Relaxed structures: Fm-3m KI(100) on R-3c IrF3(10-11)

2 cells of KI(100) on 2 of IrF3(10-11), with [011] along [1-210]; the film is strained by −1.4% and −4.2% in the plane and +0.5% along its normal. The learned potential PET-MAD placed the film on the substrate, for up to three pairs of terminations. DFT then relaxed up to 6 Å on each side of the interface, with the rest of the substrate held and the rest of the film rigid, and the same atoms of each slab alone.

The interface (54 F, 12 I, 18 Ir and 12 K atoms), relaxed in r2SCAN+rVV10:
96
Lattice="4.8882 0 0 0 9.4981 0 0 0 51.84" pbc="T T F"
F 1.585 3.015 6.665
F 3.878 5.1 7.535
F 1.504 0.588 7.665
Ir 0.392 2.333 7.91
F 3.298 7.976 8.134
F 1.369 5.311 8.529
F 4.075 1.025 8.867
Ir 4.776 4.269 8.925
Ir 2.485 9.296 9.206
F 3.019 3.437 9.471
F 0.909 8.106 9.516
F 4.14 5.947 10.189
F 1.547 1.188 10.352
F 0.725 3.775 10.729
F 3.307 8.57 10.877
Ir 2.383 2.749 11.237
Ir 0.044 7.452 11.211
F 1.687 6.351 11.519
F 4.056 1.671 11.563
F 3.282 4.252 12.21
F 0.877 8.956 12.263
F 1.655 2.071 12.958
F 4.099 6.82 12.958
Ir 0 0.976 13.253
Ir 2.444 5.725 13.253
F 0.789 4.629 13.548
F 3.234 9.378 13.548
F 4.023 2.477 14.263
F 1.579 7.226 14.263
F 0.789 0.325 14.979
F 3.234 5.074 14.979
Ir 0 3.979 15.274
Ir 2.444 8.728 15.274
F 1.655 2.884 15.569
F 4.099 7.633 15.569
F 3.309 0.732 16.285
F 0.865 5.481 16.285
F 4.099 3.329 17
F 1.655 8.078 17
Ir 2.444 2.233 17.295
Ir 0 6.982 17.295
F 0.789 1.138 17.59
F 3.234 5.887 17.59
F 1.579 3.735 18.305
F 4.023 8.484 18.305
F 3.234 1.583 19.021
F 0.789 6.332 19.021
Ir 0 0.488 19.316
Ir 2.444 5.237 19.316
F 4.099 4.141 19.611
F 1.655 8.89 19.611
F 0.84 2.003 20.325
F 3.318 6.726 20.337
F 1.629 4.598 21.046
F 4.107 9.328 21.028
Ir 4.855 3.501 21.349
Ir 2.462 8.24 21.343
F 3.172 2.46 21.614
F 0.818 7.15 21.697
F 1.586 0.267 22.29
F 4.021 4.992 22.357
F 0.73 2.921 23.106
F 3.28 7.561 23.05
Ir 2.385 1.77 23.334
Ir 0.04 6.466 23.408
F 3.985 0.731 23.535
F 1.737 5.508 23.845
F 3.166 3.248 24.425
F 0.796 7.942 24.386
F 1.713 1.006 24.998
F 4.157 5.796 25.105
Ir 2.372 4.694 25.647
K 4.322 0.009 25.809
I 2.034 6.92 27.115
I 2.155 2.875 27.473
K 4.576 5.022 27.967
I 4.578 0.249 30.917
K 2.132 7.396 30.988
K 2.133 2.593 31.124
I 4.575 5.001 31.277
K 4.578 0.241 34.63
I 2.134 2.615 34.63
K 4.578 4.99 34.63
I 2.134 7.364 34.63
I 4.578 0.241 38.155
K 2.134 2.615 38.155
I 4.578 4.99 38.155
K 2.134 7.364 38.155
K 4.586 0.249 41.681
I 2.143 2.625 41.653
K 4.586 4.998 41.681
I 2.143 7.374 41.653
K 2.139 2.623 45.147
K 2.139 7.372 45.147
I 4.582 0.25 45.205
I 4.582 4.999 45.205

The slab of R-3c IrF3(10-11) alone (54 F and 18 Ir atoms), relaxed in r2SCAN+rVV10:
72
Lattice="4.8882 0 0 0 9.4981 0 0 0 33.6" pbc="T T F"
F 1.585 3.015 7.15
F 3.878 5.1 8.02
F 1.504 0.588 8.149
Ir 0.392 2.333 8.395
F 3.298 7.976 8.619
F 1.369 5.311 9.014
F 4.075 1.025 9.352
Ir 4.776 4.269 9.41
Ir 2.485 9.296 9.69
F 3.019 3.437 9.956
F 0.909 8.106 10.001
F 4.14 5.947 10.674
F 1.547 1.188 10.837
F 0.725 3.775 11.214
F 3.307 8.57 11.362
Ir 2.383 2.749 11.721
Ir 0.044 7.452 11.696
F 4.056 1.671 12.048
F 1.687 6.351 12.004
F 3.282 4.252 12.695
F 0.877 8.956 12.748
F 1.655 2.071 13.442
F 4.099 6.82 13.442
Ir 0 0.976 13.738
Ir 2.444 5.725 13.738
F 0.789 4.629 14.033
F 3.234 9.378 14.033
F 4.023 2.477 14.748
F 1.579 7.226 14.748
F 0.789 0.325 15.463
F 3.234 5.074 15.463
Ir 0 3.979 15.759
Ir 2.444 8.728 15.759
F 1.655 2.884 16.054
F 4.099 7.633 16.054
F 3.309 0.732 16.769
F 0.865 5.481 16.769
F 4.099 3.329 17.485
F 1.655 8.078 17.485
Ir 2.444 2.233 17.78
Ir 0 6.982 17.78
F 0.789 1.138 18.075
F 3.234 5.887 18.075
F 1.579 3.735 18.79
F 4.023 8.484 18.79
F 3.234 1.583 19.506
F 0.789 6.332 19.506
Ir 0 0.488 19.801
Ir 2.444 5.237 19.801
F 4.099 4.141 20.096
F 1.655 8.89 20.096
F 0.85 1.972 20.829
F 3.307 6.757 20.794
F 1.594 4.55 21.489
F 4.118 9.375 21.54
Ir 4.821 3.457 21.809
Ir 2.483 8.267 21.848
F 0.844 7.169 22.175
F 3.139 2.463 22.26
F 3.971 5.016 22.695
F 1.655 0.271 22.854
F 3.345 7.576 23.538
F 0.569 2.741 23.554
Ir 0.043 6.401 23.83
Ir 2.348 1.947 24.076
F 1.641 5.18 24.117
F 3.845 0.913 24.437
F 0.864 7.738 24.875
Ir 2.796 3.876 25.134
F 4.002 5.538 25.332
F 1.5 1.043 25.466
F 3.959 3.203 26.408

The strained slab of Fm-3m KI(100) alone (12 I and 12 K atoms), relaxed in r2SCAN+rVV10:
24
Lattice="4.8882 0 0 0 9.4981 0 0 0 30.72" pbc="T T F"
I 2.143 2.612 6.548
I 2.143 7.361 6.548
K 4.588 0.236 6.612
K 4.588 4.985 6.612
I 4.585 0.233 10.102
K 2.142 2.607 10.071
I 4.585 4.982 10.102
K 2.142 7.356 10.071
K 4.583 0.227 13.597
I 2.139 2.601 13.597
K 4.583 4.976 13.597
I 2.139 7.35 13.597
I 4.583 0.227 17.122
K 2.139 2.601 17.122
I 4.583 4.976 17.122
K 2.139 7.35 17.122
K 4.591 0.235 20.648
I 2.147 2.611 20.62
K 4.591 4.984 20.648
I 2.147 7.36 20.62
K 2.144 2.608 24.114
K 2.144 7.358 24.114
I 4.587 0.235 24.172
I 4.587 4.985 24.172
